Relaxed structures: P63/mmc Re(0001) on P-6m2 NbN(10-10)

6 cells of Re(0001) on 5 of NbN(10-10), with [11-20] along [0001]; the film is strained by +4.4% and +3.1% in the plane and −2.4% along its normal. The learned potential PET-MAD placed the film on the substrate, for up to three pairs of terminations. DFT then relaxed up to 6 Å on each side of the interface, with the rest of the substrate held and the rest of the film rigid, and the same atoms of each slab alone.

The interface (N25Nb25Re36), relaxed in r2SCAN+rVV10:
86
Lattice="2.8728 0 0 0 14.7403 0 0 0 38.4" pbc="T T F"
Nb 2.872 2.946 7.442
Nb 2.872 5.895 7.442
Nb 2.872 8.843 7.442
Nb 2.872 11.791 7.442
Nb 2.872 14.739 7.442
N 1.434 1.471 8.284
N 1.434 4.419 8.284
N 1.434 7.367 8.284
N 1.434 10.315 8.284
N 1.434 13.263 8.284
Nb 2.872 1.473 9.968
Nb 2.872 4.421 9.968
Nb 2.872 7.369 9.968
Nb 2.872 10.317 9.968
Nb 2.872 13.265 9.968
N 1.434 -0.001 10.829
N 1.434 2.947 10.829
N 1.434 5.895 10.829
N 1.434 8.843 10.829
N 1.434 11.791 10.829
Nb 0 0 12.533
Nb 0 2.948 12.533
Nb 0 5.896 12.533
Nb 0 8.844 12.533
Nb 0 11.792 12.533
N 1.436 1.474 13.384
N 1.436 4.422 13.384
N 1.436 7.37 13.384
N 1.436 10.318 13.384
N 1.436 13.266 13.384
Nb 2.855 1.475 15.09
Nb 2.862 4.42 15.09
Nb 0.001 7.363 15.085
Nb 0.006 10.316 15.077
Nb 2.865 13.267 15.081
N 1.407 0.007 15.949
N 1.413 2.949 15.925
N 1.447 8.852 15.928
N 1.444 11.78 15.922
N 1.426 5.883 15.952
Nb 2.822 2.945 17.629
Nb 0.026 8.833 17.633
Nb 0.017 11.804 17.631
Nb 2.862 5.917 17.671
Nb 2.827 14.73 17.665
N 1.463 7.403 18.238
N 1.451 13.229 18.248
N 1.336 1.492 18.436
N 1.359 4.39 18.463
N 1.478 10.287 18.467
Re 1.573 2.896 20.141
Re 0.117 10.432 20.145
Re 1.582 7.57 20.253
Re 1.631 12.838 20.256
Re 0.486 0.593 20.439
Re 0.313 5.183 20.456
Re 1.626 9.426 22.215
Re 0.252 11.928 22.311
Re 0.186 2.141 22.41
Re 0.198 7.027 22.355
Re 1.715 14.342 22.419
Re 1.701 4.537 22.46
Re 0.217 0.392 24.632
Re 1.634 7.807 24.608
Re 0.208 10.224 24.567
Re 1.642 12.672 24.606
Re 1.666 2.823 24.653
Re 0.209 5.344 24.654
Re 0.213 2.078 26.727
Re 1.65 4.535 26.727
Re 0.213 6.992 26.727
Re 1.65 9.448 26.727
Re 0.213 11.905 26.727
Re 1.65 14.362 26.727
Re 0.213 0.429 28.95
Re 1.65 2.886 28.95
Re 0.213 5.343 28.95
Re 1.65 7.799 28.95
Re 0.213 10.256 28.95
Re 1.65 12.713 28.95
Re 0.21 2.078 30.976
Re 1.646 4.535 30.976
Re 0.21 6.992 30.976
Re 1.646 9.448 30.976
Re 0.21 11.905 30.976
Re 1.646 14.362 30.976

The strained slab of P63/mmc Re(0001) alone (Re36), relaxed in r2SCAN+rVV10:
36
Lattice="2.8728 0 0 0 14.7403 0 0 0 24" pbc="T T F"
Re 0.089 0.39 6.664
Re 1.525 2.846 6.664
Re 0.089 5.303 6.664
Re 1.525 7.76 6.664
Re 0.089 10.216 6.664
Re 1.525 12.673 6.664
Re 0.089 2.041 8.694
Re 1.526 4.498 8.694
Re 0.089 6.955 8.694
Re 1.526 9.411 8.694
Re 0.089 11.868 8.694
Re 1.526 14.325 8.694
Re 0.089 0.393 10.959
Re 1.525 2.85 10.959
Re 0.089 5.307 10.959
Re 1.525 7.763 10.959
Re 0.089 10.22 10.959
Re 1.525 12.677 10.959
Re 0.09 2.049 13.064
Re 1.526 4.505 13.064
Re 0.09 6.962 13.064
Re 1.526 9.419 13.064
Re 0.09 11.875 13.064
Re 1.526 14.332 13.064
Re 0.09 0.399 15.287
Re 1.526 2.856 15.287
Re 0.09 5.313 15.287
Re 1.526 7.769 15.287
Re 0.09 10.226 15.287
Re 1.526 12.683 15.287
Re 0.086 2.049 17.313
Re 1.522 4.505 17.313
Re 0.086 6.962 17.313
Re 1.522 9.419 17.313
Re 0.086 11.875 17.313
Re 1.522 14.332 17.313
